Relaxed point defects in IrOs2O6 (P42/mnm)

Each is one defect in a periodic cell, named by the atoms that it adds and removes. Nearby atoms may have rearranged, and its site needn't be the most stable one. Unless it was free, the lattice is the bulk crystal's, which may come from another functional.

One O vacancy (Ir10O59Os20), relaxed in r2SCAN:
89
Lattice="8.9585 4.4792 0 4.4792 -8.9585 0 -8.9585 4.4792 -9.545" pbc="T T T"
Ir -4.278 -4.27 -9.542
O -5.902 -1.393 -9.54
O -1.417 -1.412 -9.543
Ir -4.501 0.003 -9.541
Ir -0.002 -0.008 -9.542
O -3.088 1.394 -9.544
O 1.395 1.387 -9.541
O -5.861 3.078 -9.543
O -1.394 3.074 -9.543
Ir 0.004 4.48 -9.543
O 1.396 5.893 -9.544
Os -2.296 -2.291 -8.057
O -0.891 -3.628 -7.965
Os 2.27 -2.215 -7.971
O -3.648 -0.902 -7.961
Os -2.241 2.233 -7.957
Os 2.233 2.229 -7.951
Os -6.723 2.254 -7.957
O 0.873 -0.87 -7.941
O 5.411 -0.797 -7.946
O -5.367 0.865 -7.929
O -0.875 0.857 -7.939
O 3.669 0.933 -7.945
O -3.601 3.612 -7.936
O 0.859 3.602 -7.932
O -0.86 5.354 -7.938
O -1.365 -5.853 -6.371
Os 0.001 -4.471 -6.369
O 1.378 -3.098 -6.393
O -1.385 -1.38 -6.403
O 3.118 -1.361 -6.38
Os -0.015 -0.019 -6.359
Os 4.488 0.016 -6.363
O -3.114 1.36 -6.383
O 1.369 1.352 -6.361
O 5.854 1.377 -6.399
O -1.372 3.098 -6.373
O 3.084 3.102 -6.362
Os 0 4.477 -6.352
Os 4.466 4.466 -6.362
O 1.358 5.866 -6.379
O 0.84 -5.313 -4.779
O -0.837 -3.633 -4.783
O 3.641 -3.64 -4.766
Ir -2.24 -2.238 -4.789
Ir 2.243 -2.235 -4.775
Ir 6.716 -2.239 -4.77
O 0.834 -0.844 -4.771
O 5.323 -0.827 -4.768
O -0.851 0.828 -4.77
O 3.639 0.843 -4.762
Ir -2.251 2.23 -4.773
O 0.831 3.631 -4.757
O 5.306 3.626 -4.777
O 3.63 5.307 -4.771
Ir 2.228 2.23 -4.745
O 3.088 -5.854 -3.168
Os 0.001 -4.474 -3.19
Os 4.471 -4.489 -3.174
O 1.363 -3.09 -3.164
O 5.847 -3.113 -3.161
O -1.369 -1.366 -3.171
O 3.117 -1.371 -3.17
O 7.592 -1.377 -3.166
Os 0.002 0.006 -3.175
Os 4.483 0.011 -3.177
O 5.861 1.383 -3.16
Os 4.46 4.454 -3.181
O 5.843 5.828 -3.168
O 1.368 1.368 -3.137
O 3.088 3.092 -3.136
O 5.312 -5.382 -1.575
O 3.596 -3.611 -1.608
O 8.083 -3.624 -1.601
Os 11.191 -2.251 -1.583
Os 2.238 -2.224 -1.583
Os 6.719 -2.244 -1.585
O 5.36 -0.864 -1.609
O 9.82 -0.874 -1.609
O 0.929 -0.8 -1.592
O -0.813 0.929 -1.593
O 3.589 0.85 -1.579
O 8.1 0.877 -1.604
Os 6.748 2.264 -1.577
O 5.349 3.607 -1.601
Os 2.18 2.183 -1.482
Ir 4.496 0.001 0
O 5.898 1.413 0
O 7.595 3.12 0
